Relaxed structures from a DFT study of C on Al's site in GaAlAs2 (P-4m2)

They can include metastable forms and reference structures, such as a clean host or a free molecule. Learned potentials proposed many of the starting structures, and made any amorphous part.

A periodic cell (Al11As24CGa12, charge -2, net moment 1 μB), relaxed in HSE06:
48
Lattice="-4.0142 -8.0284 -5.6691 4.0142 -8.0284 5.6691 -8.0284 4.0142 5.6691" pbc="T T T"
Al -5.972 -6.03 -2.91
Al -2.016 -9.876 -2.737
As -1.859 -7.662 -1.617
As -1.746 -4.248 -1.576
As -6.002 -8.033 -1.454
As -2.014 -12.012 -1.448
As -6.039 -4.058 -1.395
Ga -3.879 -8.084 -0.15
Ga -3.908 -4.102 -0.067
Ga -0.06 -8.084 0.004
Ga -7.969 -8 0.006
Ga -8.109 -4.029 0.018
Ga -0.062 -15.962 0.072
Ga -0.059 -12.147 0.059
Ga 0.048 -3.924 0.069
As -4.01 -10.058 1.4
As -0.016 -10.089 1.443
As -3.999 -6.103 1.375
As 0.019 -6.026 1.412
As -8.256 -1.937 1.383
As -8.059 -6.01 1.455
As -4.162 -2.133 1.457
As -0.004 -1.931 1.49
As 0.165 -14.045 1.555
Al -6.004 -10.026 2.833
Al -6.01 -5.998 2.795
Al -2.006 -6.047 2.816
Al -2.094 -2.002 2.775
Al -2.026 -10.092 2.852
Al 1.99 -6.045 2.859
Al -6.65 -1.959 3.167
C -8.768 -1.841 3.343
As -6.092 -12.041 4.234
As -2.021 -8.063 4.24
As 1.984 -8.11 4.24
As -6.089 -7.996 4.215
As -2.008 -4.015 4.209
As -6.05 -4.045 4.281
As -5.983 0.079 4.299
Ga -4.073 -7.977 5.617
Ga -4.007 -3.973 5.64
Ga -0.016 -8.165 5.712
Ga -0.001 -4.049 5.656
As -0.001 -6.077 7.062
As -4.002 -5.991 7.05
As -4.015 -1.99 7.1
Al -5.987 -6.128 8.475
Al -2.001 -6.009 8.484

A periodic cell (Al11As24CGa12, charge -3), relaxed in HSE06:
48
Lattice="-4.0142 -8.0284 -5.6691 4.0142 -8.0284 5.6691 -8.0284 4.0142 5.6691" pbc="T T T"
Ga -4.095 -7.932 -5.557
Al -5.974 -6.069 -2.891
Al -2.113 -9.744 -2.543
As -1.822 -7.412 -1.718
As -1.701 -4.189 -1.595
As -2.034 -12.003 -1.441
As -6.014 -8.054 -1.423
As -6.044 -4.095 -1.379
Ga -3.759 -8.394 -0.33
Ga -0.098 -8.039 -0.061
Ga -3.889 -4.206 -0.072
Ga -0.073 -12.145 0.061
Ga -7.958 -7.948 0.056
Ga -8.126 -4.048 0.055
As -3.998 -6.259 1.294
As -8.187 -1.899 1.342
As -0.038 -10.06 1.411
As 0.016 -6.008 1.406
As -4.166 -2.202 1.443
As -4.066 -10.143 1.481
As -8.126 -5.994 1.55
As 0.004 -1.912 1.535
As 0.176 -14.031 1.579
Al -5.984 -5.994 2.749
Al -2.045 -6.048 2.769
Al -2.117 -1.997 2.778
Al -6.043 -10.051 2.888
Al -2.039 -10.132 2.855
Al 1.98 -6.027 2.867
Al -6.598 -1.914 3.144
C -8.661 -1.702 3.289
As -2.001 -8.065 4.204
As 1.979 -8.093 4.247
As -6.096 -7.976 4.217
As -1.999 -4.025 4.2
As -6.126 -12.07 4.275
As -6.043 -4.031 4.257
As -5.959 0.1 4.326
Ga -4.048 -7.959 5.58
Ga -4.005 -3.954 5.623
Ga -0.025 -8.218 5.716
Ga -0.004 -4.096 5.691
Ga -7.963 0.125 5.754
As -4.01 -5.975 7.034
As -0.01 -6.135 7.074
As -4.024 -1.981 7.11
Al -6.001 -6.086 8.458
Al -2.015 -6.012 8.49

A periodic cell (Al11As24CGa12, charge +1), relaxed in DD-RSH-CAM:
48
Lattice="-4.0142 -8.0284 -5.6691 4.0142 -8.0284 5.6691 -8.0284 4.0142 5.6691" pbc="T T T"
As -3.747 -6.014 -4.026
Al -2.041 -9.992 -2.88
Al -5.952 -5.994 -2.753
C -2.014 -6.015 -2.834
As -2.026 -7.744 -1.651
As -2.021 -4.298 -1.647
As -6.031 -8.05 -1.45
As -1.95 -12.01 -1.389
As -6.091 -3.964 -1.379
Ga -4.005 -7.958 -0.069
Ga -4.022 -4.081 -0.069
Ga -3.992 -12.026 -0.01
Ga -11.973 -4 0.061
Ga -8.125 -4 0.074
As -3.968 -9.988 1.371
As -0.013 -9.961 1.389
As -8.048 -6.04 1.428
As -4.019 -6.018 1.429
As -4.08 -2.062 1.384
As -0.049 -2.075 1.358
As -0.015 -6.038 1.478
As -8.325 -2.003 1.624
Al -5.988 -10.01 2.8
Al -2.001 -10.013 2.84
Al -6.034 -6.014 2.83
Al -2.051 -2.029 2.801
Al -2.04 -6.051 2.884
Al 2.027 -6.023 2.869
Al -6.106 -2.03 2.855
As -6.016 -12.026 4.21
As -6.025 -8.022 4.227
As -6.005 -4.024 4.246
As -2 -4.011 4.236
As -6.008 -0.004 4.216
As -2.042 -8.063 4.319
As 2.041 -8.063 4.286
Ga -8.046 -3.924 5.602
Ga -8.045 -0.11 5.599
Ga -7.95 -8.024 5.745
Ga -4.096 -8.033 5.741
Ga 0.011 -8.038 5.689
Ga -3.993 -4.006 5.677
Ga -4.016 -0.015 5.665
As -3.975 -6.008 7.111
As 0.106 -6.006 7.089
As -4.01 -2.003 7.104
Al -6.008 -6.064 8.459
Al -1.935 -6.018 8.491

A periodic cell (Al11As24CGa12, net moment 1 μB), relaxed in DD-RSH-CAM:
48
Lattice="-4.0142 -8.0284 -5.6691 4.0142 -8.0284 5.6691 -8.0284 4.0142 5.6691" pbc="T T T"
Al -2.032 -9.994 -2.84
Al -5.937 -5.995 -2.78
C -2.014 -6.018 -2.837
As -2.021 -7.802 -1.639
As -2.021 -4.239 -1.626
As -1.959 -12.031 -1.393
As -6.024 -8.04 -1.442
As -6.073 -3.975 -1.388
Ga -3.975 -7.982 -0.073
Ga -0.048 -4.078 -0.067
Ga -3.991 -4.047 -0.076
Ga -3.995 -12.035 -0.004
Ga -11.988 -3.982 0.065
Ga -8.096 -3.986 0.076
As -3.984 -10 1.388
As -0.006 -9.983 1.4
As -8.046 -6.036 1.437
As -4.009 -6.014 1.409
As -0.013 -6.034 1.445
As -4.071 -2.047 1.4
As -0.026 -2.046 1.385
As 0.244 -14.045 1.617
As -8.292 -2.008 1.601
Al 2.005 -10.079 2.835
Al -6 -10.019 2.815
Al -1.999 -10.022 2.838
Al -6.019 -6.018 2.823
Al -6.112 -2.023 2.836
Al -2.039 -2.014 2.807
Al -2.028 -6.044 2.862
Al 2.016 -6.022 2.857
As -6.015 -12.034 4.226
As -6.024 -8.022 4.234
As -6.017 -4.021 4.239
As -2.003 -4.01 4.234
As -6.025 -0.004 4.223
As -2.037 -8.053 4.296
As 2.039 -8.04 4.276
Ga -8.075 -3.959 5.593
Ga -4.075 -8.054 5.74
Ga -7.967 -8.047 5.748
Ga 0.01 -8.036 5.683
Ga -4.005 -4.019 5.673
Ga -4.019 -0.004 5.663
As -3.999 -6.019 7.117
As 0.087 -6.013 7.099
As -4.011 -2.006 7.096
Al -1.955 -6.019 8.493

A periodic cell (Al11As24CGa12, charge -1), relaxed in DD-RSH-CAM:
48
Lattice="-4.0142 -8.0284 -5.6691 4.0142 -8.0284 5.6691 -8.0284 4.0142 5.6691" pbc="T T T"
Al -5.995 -5.998 -2.929
As -1.869 -7.741 -1.571
As -1.875 -4.319 -1.569
As -2.033 -11.965 -1.483
As -6.019 -8.006 -1.485
As -6.092 -4.027 -1.405
Ga -3.952 -7.944 -0.122
Ga -3.971 -4.103 -0.114
Ga -0.089 -15.937 0.033
Ga -0.093 -12.137 0.042
Ga -7.994 -8.021 -0.005
Ga 0.003 -8.037 0.005
Ga -8.114 -3.97 0.086
As -0.025 -10.075 1.416
As -3.98 -9.98 1.351
As -8.014 -6.023 1.437
As -4.022 -6.031 1.425
As -0.012 -6.037 1.442
As -4.004 -2.071 1.359
As -0.009 -1.967 1.383
As 0.125 -14.035 1.535
As -8.184 -2.01 1.704
Al -2.02 -10.052 2.845
Al -5.983 -10.003 2.818
Al 1.992 -6.021 2.837
Al -10.048 -5.888 2.789
Al -2.008 -2.007 2.801
Al -2.027 -6.059 2.863
Al -6.015 -6.023 2.864
Al -6.016 -2.021 2.85
C -9.082 -2.013 3.491
As 1.967 -8.1 4.192
As -2.018 -4.016 4.221
As -5.987 0.005 4.243
As -6.064 -12.003 4.251
As -2.094 -8.074 4.299
As -6.08 -8.029 4.269
As -6.001 -4.018 4.263
Ga -0.003 -4.003 5.642
Ga -0.026 -8.049 5.653
Ga -4.001 -4.016 5.683
Ga -8.016 -0.014 5.661
Ga -4.126 -8.077 5.773
As -4.009 -6.02 7.117
As -0.025 -6.019 7.07
As -4.005 -2 7.105
Al -6.041 -6.157 8.472
Al -2 -6.002 8.53

A periodic cell (Al11As24CGa12, charge -2, net moment 1 μB), relaxed in DD-RSH-CAM:
48
Lattice="-4.0142 -8.0284 -5.6691 4.0142 -8.0284 5.6691 -8.0284 4.0142 5.6691" pbc="T T T"
Al -5.968 -6.028 -2.908
Al -2.019 -9.877 -2.732
As -1.861 -7.661 -1.629
As -1.751 -4.25 -1.583
As -2.011 -12.014 -1.453
As -6.001 -8.033 -1.46
As -6.039 -4.057 -1.397
Ga -3.875 -8.082 -0.156
Ga -3.904 -4.1 -0.07
Ga -0.063 -8.086 0.001
Ga -7.969 -8.001 0.007
Ga -8.109 -4.028 0.021
Ga -0.058 -15.96 0.075
Ga -0.055 -12.148 0.063
Ga 0.048 -3.924 0.067
As -4.007 -10.054 1.401
As -3.998 -6.104 1.377
As 0.019 -6.028 1.415
As -8.276 -1.937 1.388
As -0.015 -10.088 1.45
As -8.063 -6.012 1.461
As -4.171 -2.133 1.468
As -0.006 -1.932 1.496
As 0.177 -14.044 1.571
Al -6.002 -10.023 2.831
Al -6.011 -5.999 2.791
Al -2.006 -6.048 2.815
Al -2.098 -2.003 2.776
Al -2.026 -10.091 2.853
Al 1.989 -6.047 2.861
Al -6.646 -1.959 3.155
C -8.769 -1.847 3.348
As -6.089 -12.038 4.228
As -2.02 -8.063 4.235
As 1.985 -8.111 4.238
As -6.089 -7.994 4.21
As -2.008 -4.016 4.203
As -6.052 -4.045 4.271
As -5.983 0.078 4.289
Ga -4.073 -7.978 5.618
Ga -4.008 -3.972 5.637
Ga -0.017 -8.165 5.715
Ga 0.001 -4.048 5.654
As 0.003 -6.075 7.069
As -4.002 -5.99 7.056
As -4.016 -1.992 7.106
Al -5.986 -6.129 8.479
Al -2 -6.007 8.483

A periodic cell (Al11As24CGa12, charge -3), relaxed in DD-RSH-CAM:
48
Lattice="-4.0142 -8.0284 -5.6691 4.0142 -8.0284 5.6691 -8.0284 4.0142 5.6691" pbc="T T T"
Ga -4.085 -7.94 -5.56
Al -5.971 -6.062 -2.878
Al -2.117 -9.751 -2.538
As -1.826 -7.416 -1.738
As -1.703 -4.189 -1.605
As -2.028 -12.01 -1.442
As -6.012 -8.056 -1.423
As -6.047 -4.085 -1.375
Ga -3.753 -8.385 -0.33
Ga -0.107 -8.041 -0.066
Ga -3.883 -4.211 -0.077
Ga -0.065 -12.135 0.064
Ga -7.956 -7.944 0.065
Ga -8.13 -4.045 0.061
As -3.997 -6.266 1.299
As -0.04 -10.048 1.424
As 0.017 -6.011 1.406
As -4.164 -2.2 1.443
As -8.198 -1.896 1.35
As -4.062 -10.141 1.472
As -0.004 -1.918 1.545
As 0.172 -14.031 1.581
As -8.13 -5.989 1.564
Al -5.984 -5.997 2.748
Al -2.041 -6.051 2.767
Al -2.121 -2.004 2.786
Al -2.045 -10.126 2.857
Al -6.039 -10.046 2.877
Al 1.977 -6.03 2.868
Al -6.599 -1.913 3.141
C -8.667 -1.706 3.294
As -2.008 -8.062 4.2
As 1.982 -8.095 4.247
As -6.094 -7.98 4.209
As -6.049 -4.032 4.246
As -2.006 -4.035 4.198
As -6.118 -12.061 4.261
As -5.95 0.097 4.316
Ga -4.052 -7.957 5.582
Ga -4.013 -3.954 5.622
Ga -0.031 -8.213 5.712
Ga -0.006 -4.101 5.684
Ga -7.959 0.125 5.75
As -4 -5.975 7.041
As -0.002 -6.134 7.085
As -4.027 -1.983 7.114
Al -5.996 -6.086 8.457
Al -2.008 -6.01 8.493
